Relaxed structures: Fm-3m Cu(111) on Im-3m Ta(110)

11 cells of Cu(111) on 8 of Ta(110), with [2-31] along [001]; the film is strained by +3.9% and −2.6% in the plane and −0.2% along its normal. The learned potential PET-MAD placed the film on the substrate, for up to three pairs of terminations. DFT then relaxed up to 6 Å on each side of the interface, with the rest of the substrate held and the rest of the film rigid, and the same atoms of each slab alone.

The interface (Cu66Ta40), relaxed in r2SCAN+rVV10:
106
Lattice="3.8036 5.3791 0 -7.6072 5.3791 0 0 0 35.84" pbc="T T F"
Ta -0.95 2.687 7.108
Ta -4.754 5.377 7.108
Ta -1.901 5.377 7.108
Ta 0.952 5.377 7.108
Ta -5.705 8.066 7.108
Ta -2.852 8.066 7.108
Ta 0.001 8.066 7.108
Ta -3.803 10.756 7.108
Ta -1.902 1.344 9.313
Ta 0.951 1.344 9.313
Ta -5.705 4.034 9.313
Ta -2.852 4.034 9.313
Ta 0 4.034 9.313
Ta 2.853 4.034 9.313
Ta -3.803 6.723 9.313
Ta -0.951 6.723 9.313
Ta 0 0 11.678
Ta -3.804 2.69 11.678
Ta -0.951 2.69 11.678
Ta 1.902 2.69 11.678
Ta -4.755 5.379 11.678
Ta -1.902 5.379 11.678
Ta 0.951 5.379 11.678
Ta -2.853 8.069 11.678
Ta -1.901 1.345 13.959
Ta -5.701 4.034 13.998
Ta -2.852 4.042 13.967
Ta -0.001 4.032 13.958
Ta -6.655 6.718 13.972
Ta -3.808 6.723 13.997
Ta -0.952 6.73 13.978
Ta -4.757 9.407 13.982
Ta -0.954 2.681 16.221
Ta -1.867 5.387 16.241
Ta 0.944 5.384 16.244
Ta 3.763 5.363 16.241
Ta -3.752 2.69 16.26
Ta 1.846 2.696 16.274
Ta -4.746 5.378 16.315
Ta -2.849 8.07 16.271
Cu -2.067 1.816 18.442
Cu 0.061 3.634 18.431
Cu 0.498 1.215 18.464
Cu -2.548 4.221 18.462
Cu 2.233 4.841 18.517
Cu -0.436 5.997 18.488
Cu -2.792 6.735 18.552
Cu -0.89 8.377 18.612
Cu -3.061 9.445 18.564
Cu -4.945 7.84 18.667
Cu -4.847 5.423 18.812
Cu -1.036 0.932 20.548
Cu -1.383 3.352 20.515
Cu 0.679 4.881 20.543
Cu 1.024 2.448 20.578
Cu -1.756 5.783 20.594
Cu 0.325 7.295 20.556
Cu -3.812 4.317 20.67
Cu -6.313 5.365 20.686
Cu -4.158 6.783 20.728
Cu -2.156 8.258 20.657
Cu -4.514 9.252 20.661
Cu -0.435 2.296 22.624
Cu -2.825 3.266 22.646
Cu -0.765 4.735 22.625
Cu 1.298 6.215 22.626
Cu -1.106 7.186 22.64
Cu 1.62 3.777 22.653
Cu -5.276 4.259 22.671
Cu 3.69 5.239 22.68
Cu -3.174 5.712 22.684
Cu -5.643 6.714 22.68
Cu -3.55 8.171 22.697
Cu 0.545 1.22 24.697
Cu -1.876 2.197 24.697
Cu -4.296 3.175 24.697
Cu 0.199 3.665 24.697
Cu -2.222 4.643 24.697
Cu 2.274 5.132 24.697
Cu -4.642 5.621 24.697
Cu -0.147 6.11 24.697
Cu -2.567 7.088 24.697
Cu -4.988 8.066 24.697
Cu -2.913 9.533 24.697
Cu -0.898 1.106 26.724
Cu 1.177 2.573 26.724
Cu -1.244 3.551 26.724
Cu -3.664 4.529 26.724
Cu 0.831 5.018 26.724
Cu -6.085 5.507 26.724
Cu -1.59 5.996 26.724
Cu -4.01 6.974 26.724
Cu 0.485 7.463 26.724
Cu -1.935 8.441 26.724
Cu -4.356 9.419 26.724
Cu -0.267 2.459 28.741
Cu -2.687 3.437 28.741
Cu 1.808 3.926 28.741
Cu -5.108 4.415 28.741
Cu -0.613 4.904 28.741
Cu -7.528 5.393 28.741
Cu -3.033 5.883 28.741
Cu 1.462 6.372 28.741
Cu -5.454 6.861 28.741
Cu -0.958 7.349 28.741
Cu -3.379 8.328 28.741

The strained slab of Fm-3m Cu(111) alone (Cu66), relaxed in r2SCAN+rVV10:
66
Lattice="3.8036 5.3791 0 -7.6072 5.3791 0 0 0 24" pbc="T T F"
Cu 0.38 1.036 6.947
Cu -2.046 2.015 6.949
Cu 0.029 3.481 6.948
Cu -2.391 4.46 6.949
Cu 2.106 4.949 6.946
Cu -4.81 5.438 6.948
Cu -0.314 5.926 6.948
Cu -2.736 6.904 6.949
Cu -5.158 7.883 6.948
Cu -0.661 8.372 6.949
Cu -3.08 9.35 6.948
Cu -1.067 0.927 8.964
Cu 1.005 2.394 8.965
Cu -1.415 3.373 8.963
Cu -3.835 4.351 8.964
Cu 0.662 4.84 8.961
Cu -6.254 5.328 8.965
Cu -1.759 5.817 8.965
Cu -4.18 6.796 8.964
Cu 0.314 7.284 8.965
Cu -2.106 8.263 8.964
Cu -4.526 9.241 8.963
Cu -0.438 2.285 10.988
Cu -2.858 3.264 10.987
Cu 1.633 3.755 10.986
Cu -5.28 4.243 10.988
Cu -0.781 4.729 10.987
Cu -3.204 5.709 10.987
Cu 1.289 6.198 10.988
Cu -5.625 6.689 10.987
Cu -1.131 7.176 10.988
Cu -3.551 8.153 10.987
Cu -3.898 10.598 10.987
Cu 0.536 1.198 13.01
Cu -1.885 2.176 13.01
Cu -4.305 3.154 13.01
Cu 0.19 3.643 13.01
Cu -2.231 4.621 13.01
Cu 2.264 5.11 13.01
Cu -4.651 5.599 13.01
Cu -0.156 6.088 13.01
Cu -2.576 7.066 13.01
Cu -4.997 8.044 13.01
Cu -2.922 9.511 13.01
Cu -0.907 1.085 15.037
Cu 1.168 2.552 15.037
Cu -1.253 3.53 15.037
Cu -3.673 4.508 15.037
Cu 0.822 4.997 15.037
Cu -6.094 5.486 15.037
Cu -1.599 5.975 15.037
Cu -4.019 6.953 15.037
Cu 0.476 7.442 15.037
Cu -1.944 8.42 15.037
Cu -4.365 9.398 15.037
Cu -0.276 2.438 17.054
Cu -2.696 3.416 17.054
Cu 1.799 3.905 17.054
Cu -5.117 4.394 17.054
Cu -0.622 4.883 17.054
Cu -7.537 5.372 17.054
Cu -3.042 5.861 17.054
Cu 1.453 6.35 17.054
Cu -5.463 6.839 17.054
Cu -0.967 7.328 17.054
Cu -3.388 8.306 17.054
